Relaxed structures: Fm-3m Au(111) on Imma MgB7(011)

16 cells of Au(111) on 3 of MgB7(011), with [10-1] along [100]; the film is strained by +2.4% and −1.8% in the plane and −0.4% along its normal. The learned potential PET-MAD placed the film on the substrate, for up to three pairs of terminations. DFT then relaxed up to 6 Å on each side of the interface, with the rest of the substrate held and the rest of the film rigid, and the same atoms of each slab alone.

The interface (Au80B252Mg36), relaxed in r2SCAN+rVV10:
368
Lattice="5.9545 0 0 -2.9772 19.7853 0 0 0 43.2" pbc="T T F"
B 2.128 2.179 6.95
B 3.829 2.177 6.944
B -0.849 8.774 6.95
B 0.851 8.772 6.944
B -2.126 15.367 6.944
B 2.128 15.37 6.95
B 1.6 0.401 6.994
B 4.358 0.41 6.995
B 1.381 7.005 6.995
B 4.578 6.996 6.994
B -1.597 13.6 6.995
B 1.6 13.591 6.994
Mg 3 4.418 7.093
Mg 0.023 11.013 7.093
Mg 3 17.608 7.093
B -0.002 5.987 7.235
B 2.975 12.582 7.235
B -0.002 19.177 7.235
B 0.001 0.289 7.525
B 2.978 6.884 7.525
B 0.001 13.479 7.525
B 2.978 1.001 7.87
B 0.91 2.99 7.92
B 5.045 2.989 7.921
B 0.001 7.596 7.87
B 2.068 9.584 7.921
B 3.888 9.585 7.92
B 2.978 14.191 7.87
B -0.91 16.179 7.921
B 0.91 16.18 7.92
B 0.002 4.529 8.16
B 2.979 11.124 8.16
B 0.002 17.719 8.16
B -0.001 1.719 8.743
B 2.977 8.314 8.743
B -0.001 14.909 8.743
B 1.452 4.094 9.2
B 4.506 4.096 9.203
B -1.525 10.69 9.2
B 1.529 10.691 9.203
B -1.449 17.286 9.203
B 1.452 17.285 9.2
B 2.978 4.867 9.336
Mg 1.512 6.505 9.292
Mg 4.441 6.507 9.293
B 0.001 11.462 9.336
Mg -1.465 13.1 9.292
Mg 1.464 13.102 9.293
B 2.978 18.057 9.336
Mg -1.514 19.697 9.293
Mg 1.512 19.695 9.292
B 2.978 1.473 9.635
B 1.466 2.366 9.588
B 4.488 2.367 9.59
B 0.001 8.069 9.635
B 1.511 8.962 9.59
B 4.444 8.961 9.588
B 2.978 14.664 9.635
B -1.466 15.557 9.59
B 1.466 15.557 9.588
B 0.001 4.807 10.008
B 2.978 11.402 10.008
B 0.001 17.997 10.008
B 0.001 1.979 10.583
B 2.978 8.574 10.583
B 0.001 15.169 10.583
B 0.92 3.521 10.854
B 5.037 3.521 10.855
B 2.977 5.556 10.937
B 0 6.387 10.896
B 2.059 10.116 10.855
B 3.897 10.116 10.854
B 0 12.151 10.937
B 2.977 12.982 10.896
B -0.918 16.711 10.855
B 0.92 16.711 10.854
B 2.977 18.746 10.937
B 0 19.577 10.896
B 0 0.638 11.67
B 2.977 7.233 11.67
B 0 13.828 11.67
Mg 2.977 1.877 11.846
B 1.506 6.164 11.792
B 4.448 6.164 11.792
Mg 0 8.472 11.846
B -1.471 12.759 11.792
B 1.471 12.759 11.792
Mg 2.977 15.067 11.846
B -1.506 19.354 11.792
B 1.506 19.354 11.792
B 2.05 4.406 11.942
B 3.904 4.406 11.942
B -0.927 11.001 11.942
B 0.927 11.001 11.942
B -2.05 17.596 11.942
B 2.05 17.596 11.942
B 0.927 0.485 13.212
B 5.027 0.485 13.212
B 2.05 7.08 13.212
B 3.904 7.08 13.212
B -0.927 13.675 13.212
B 0.927 13.675 13.212
Mg 0 3.014 13.309
Mg 2.977 9.609 13.309
Mg 0 16.204 13.309
B 1.506 5.321 13.362
B 4.448 5.321 13.362
B -1.471 11.916 13.362
B 1.471 11.916 13.362
B -1.506 18.512 13.362
B 1.506 18.512 13.362
B 2.977 4.253 13.484
B 0 10.848 13.484
B 2.977 17.443 13.484
B 0 5.15 14.22
B 2.977 5.938 14.232
B 2.977 11.745 14.22
B 0 12.534 14.232
B 0 18.34 14.22
B 2.977 19.129 14.232
B 2.05 1.345 14.32
B 3.904 1.345 14.32
B -0.927 7.94 14.32
B 0.927 7.94 14.32
B -2.05 14.536 14.32
B 2.05 14.536 14.32
B 2.977 2.877 14.553
B 0 9.472 14.553
B 2.977 16.067 14.553
B 2.977 0.075 15.174
B 0 6.67 15.174
B 2.977 13.265 15.174
B 1.506 2.495 15.558
B 4.448 2.495 15.558
B 0 3.369 15.604
B 1.471 9.09 15.558
B 4.483 9.09 15.558
B 2.977 9.964 15.604
B -1.506 15.685 15.558
B 1.506 15.685 15.558
B 0 16.559 15.604
Mg 1.489 4.928 15.772
Mg 4.466 4.928 15.772
Mg -1.489 11.523 15.772
Mg 1.489 11.523 15.772
Mg -1.489 18.118 15.772
Mg 1.489 18.118 15.772
B 2.977 6.487 15.941
B 0 13.082 15.941
B 2.977 19.677 15.941
B 1.506 0.765 15.987
B 4.448 0.765 15.987
B 1.471 7.36 15.987
B 4.483 7.36 15.987
B -1.506 13.955 15.987
B 1.506 13.955 15.987
B 2.977 3.185 16.371
B 0 9.78 16.371
B 2.977 16.376 16.371
B 2.977 0.383 16.992
B 0 6.978 16.992
B 2.977 13.573 16.992
B 2.05 1.915 17.225
B 3.904 1.915 17.225
B -0.927 8.51 17.225
B 0.927 8.51 17.225
B -2.05 15.105 17.225
B 2.05 15.105 17.225
B 0 3.917 17.313
B 2.977 4.706 17.325
B 2.977 10.512 17.313
B 0 11.301 17.325
B 0 17.107 17.313
B 2.977 17.896 17.325
B 0 5.603 18.061
B 2.977 12.198 18.061
B 0 18.793 18.061
Mg 0 0.247 18.236
B 1.471 4.534 18.183
B 4.483 4.534 18.183
Mg 2.977 6.842 18.236
B -1.506 11.129 18.183
B 1.506 11.129 18.183
Mg 0 13.437 18.236
B -1.471 17.724 18.183
B 1.471 17.724 18.183
B 0.927 2.775 18.332
B 5.027 2.775 18.332
B 2.05 9.37 18.332
B 3.904 9.37 18.332
B -0.927 15.966 18.332
B 0.927 15.966 18.332
B 0.927 5.45 19.603
B 5.027 5.45 19.603
B 2.05 12.045 19.603
B 3.904 12.045 19.603
B -0.927 18.64 19.603
B 0.927 18.64 19.603
Mg 2.977 1.383 19.699
Mg 0 7.979 19.699
Mg 2.977 14.574 19.699
B 1.471 3.691 19.753
B 4.484 3.691 19.753
B -1.506 10.286 19.753
B 1.506 10.286 19.753
B -1.471 16.881 19.753
B 1.471 16.881 19.753
B 0 2.623 19.874
B 2.977 9.218 19.874
B 0 15.813 19.874
B 2.979 3.513 20.62
B 0.001 4.297 20.606
B 0.001 10.113 20.63
B 2.976 10.892 20.608
B 2.977 16.711 20.645
B 0.002 17.487 20.609
B 2.044 6.329 20.679
B 3.9 6.331 20.673
B -0.927 12.927 20.706
B 0.932 12.924 20.711
B -2.042 19.524 20.713
B 2.055 19.522 20.713
B 0.009 1.269 20.949
B 2.969 7.856 20.919
B 0.003 14.457 20.95
B 2.976 5.052 21.523
B 0.001 11.645 21.562
B 2.983 18.245 21.574
B 1.501 7.472 21.938
B 4.435 7.475 21.922
B 1.479 0.891 21.971
B 4.503 0.892 21.97
B 2.99 1.759 22.029
B -0.01 8.345 22.008
B -1.468 14.075 21.965
B 1.47 14.07 21.976
B 2.977 14.948 22.052
Mg 1.51 3.346 22.226
Mg 4.479 3.331 22.207
Mg 1.477 9.934 22.238
Mg 4.444 9.908 22.196
B 0.004 18.128 22.233
B 0.004 4.907 22.251
B 1.51 5.74 22.333
B 4.436 5.747 22.317
B 2.974 11.519 22.252
Mg -1.487 16.522 22.266
Mg 1.481 16.518 22.266
B -1.452 12.34 22.354
B 1.463 12.338 22.374
B -1.512 18.946 22.378
B 1.531 18.947 22.376
B 2.965 8.127 22.736
B 0.018 1.561 22.778
B 0.002 14.727 22.78
B 2.976 5.347 23.338
B 0.008 11.933 23.409
B 2.987 18.543 23.413
B 0.932 0.298 23.642
B 5.06 0.302 23.628
B 2.055 6.852 23.573
B 3.881 6.875 23.555
B -0.915 13.473 23.611
B 0.923 13.458 23.621
B 3.007 2.285 23.837
B 0.028 3.054 23.809
B -0.006 8.857 23.817
B 2.969 9.552 23.815
B 2.952 15.498 23.889
B -0.014 16.14 23.877
B 3.015 3.969 24.396
Mg -0.241 5.354 24.444
B -0.002 10.507 24.439
Mg 0.038 18.517 24.415
Mg 3.334 11.837 24.466
B 2.973 17.171 24.519
B 1.554 2.914 24.591
B 4.459 2.925 24.59
B -0.943 7.651 24.628
B 1.444 9.434 24.591
B 4.502 9.475 24.597
B 2.059 1.117 24.74
B 3.959 1.111 24.718
B 0.924 7.636 24.659
B 2.048 14.206 24.727
B -2.066 14.265 24.686
B -1.532 16.085 24.702
B 1.488 16.081 24.701
Au 3.299 4.923 26.472
Au 1.741 17.559 26.466
Au 1.007 10.185 26.605
Au 0.99 14.862 26.643
Au -1.343 17.5 26.567
Au 3.223 0.2 26.661
Au 4.785 2.598 26.744
Au 1.911 7.519 26.65
Au 3.988 9.98 26.706
Au 0.267 0.154 26.842
Au 1.687 2.598 26.762
Au -1.092 7.347 26.77
Au -1.875 14.823 26.81
Au -0.535 12.43 26.862
Au 2.471 12.526 26.858
Au 0.471 5.065 26.979
Au 0.625 18.302 28.96
Au 3.508 3.457 29.14
Au 2.13 5.946 29.124
Au 0.623 8.402 29.097
Au 3.583 8.406 29.105
Au 2.178 10.856 29.12
Au -0.732 15.868 29.118
Au 2.212 15.861 29.081
Au -2.351 18.279 29.144
Au 2.039 0.963 29.165
Au 4.967 0.983 29.176
Au 0.541 3.406 29.22
Au 5.018 5.931 29.215
Au -0.786 10.845 29.186
Au 0.754 13.397 29.167
Au 3.733 13.379 29.232
Au 0.644 1.782 31.511
Au 3.621 1.782 31.511
Au 2.132 4.255 31.511
Au 5.11 4.255 31.511
Au 0.644 6.728 31.511
Au 3.621 6.728 31.511
Au -0.845 9.201 31.511
Au 2.132 9.201 31.511
Au 0.644 11.675 31.511
Au 3.621 11.675 31.511
Au -0.845 14.148 31.511
Au 2.132 14.148 31.511
Au -2.333 16.621 31.511
Au 0.644 16.621 31.511
Au -0.845 19.094 31.511
Au 2.132 19.094 31.511
Au 0.645 0.119 33.869
Au 3.622 0.119 33.869
Au 2.134 2.592 33.869
Au 5.111 2.592 33.869
Au 0.645 5.065 33.869
Au 3.622 5.065 33.869
Au -0.843 7.538 33.869
Au 2.134 7.538 33.869
Au 0.645 10.011 33.869
Au 3.622 10.011 33.869
Au -0.843 12.485 33.869
Au 2.134 12.485 33.869
Au 0.645 14.958 33.869
Au 3.622 14.958 33.869
Au -0.843 17.431 33.869
Au 2.134 17.431 33.869
Au 2.135 0.936 36.284
Au 5.113 0.936 36.284
Au 0.647 3.409 36.284
Au 3.624 3.409 36.284
Au -0.842 5.883 36.284
Au 2.136 5.883 36.284
Au 0.647 8.356 36.284
Au 3.624 8.356 36.284
Au -0.842 10.829 36.284
Au 2.136 10.829 36.284
Au 0.647 13.302 36.284
Au 3.624 13.302 36.284
Au -0.842 15.775 36.284
Au 2.135 15.775 36.284
Au -2.33 18.248 36.284
Au 0.647 18.248 36.284

The strained slab of Fm-3m Au(111) alone (Au80), relaxed in r2SCAN+rVV10:
80
Lattice="5.9545 0 0 -2.9772 19.7853 0 0 0 23.04" pbc="T T F"
Au 0.674 0.231 6.799
Au 3.653 0.23 6.798
Au 2.163 2.703 6.799
Au 5.141 2.704 6.799
Au 0.674 5.177 6.8
Au 3.65 5.176 6.799
Au -0.816 7.649 6.8
Au 2.162 7.65 6.8
Au 0.674 10.123 6.8
Au 3.651 10.123 6.799
Au -0.814 12.596 6.799
Au 2.164 12.597 6.799
Au 0.674 15.069 6.799
Au 3.652 15.07 6.799
Au -0.814 17.544 6.799
Au 2.163 17.542 6.799
Au 2.165 1.022 9.179
Au 5.142 1.022 9.18
Au 0.676 3.495 9.18
Au 3.653 3.495 9.18
Au -0.812 5.969 9.18
Au 2.165 5.969 9.18
Au 0.677 8.442 9.18
Au 3.654 8.443 9.18
Au -0.812 10.916 9.18
Au 2.165 10.916 9.18
Au 0.677 13.389 9.18
Au 3.654 13.389 9.179
Au -0.812 15.862 9.18
Au 2.165 15.862 9.179
Au -2.301 18.335 9.179
Au 0.676 18.335 9.179
Au 0.682 1.815 11.526
Au 3.659 1.815 11.526
Au 2.17 4.288 11.526
Au 5.147 4.288 11.526
Au 0.682 6.762 11.526
Au 3.659 6.762 11.526
Au -0.807 9.235 11.526
Au 2.17 9.235 11.526
Au 0.682 11.708 11.526
Au 3.659 11.708 11.526
Au -0.807 14.181 11.526
Au 2.17 14.181 11.526
Au -2.296 16.654 11.526
Au 0.682 16.654 11.526
Au -0.807 19.127 11.526
Au 2.17 19.127 11.526
Au 0.683 0.152 13.884
Au 3.66 0.152 13.884
Au 2.172 2.625 13.884
Au 5.149 2.625 13.884
Au 0.683 5.098 13.884
Au 3.66 5.098 13.884
Au -0.806 7.572 13.884
Au 2.172 7.572 13.884
Au 0.683 10.045 13.884
Au 3.66 10.045 13.884
Au -0.806 12.518 13.884
Au 2.172 12.518 13.884
Au 0.683 14.991 13.884
Au 3.66 14.991 13.884
Au -0.805 17.464 13.884
Au 2.172 17.464 13.884
Au 2.173 0.97 16.299
Au 5.151 0.97 16.299
Au 0.685 3.443 16.299
Au 3.662 3.443 16.299
Au -0.804 5.916 16.299
Au 2.173 5.916 16.299
Au 0.685 8.389 16.299
Au 3.662 8.389 16.299
Au -0.804 10.862 16.299
Au 2.173 10.862 16.299
Au 0.685 13.335 16.299
Au 3.662 13.335 16.299
Au -0.804 15.809 16.299
Au 2.173 15.809 16.299
Au -2.292 18.282 16.299
Au 0.685 18.282 16.299
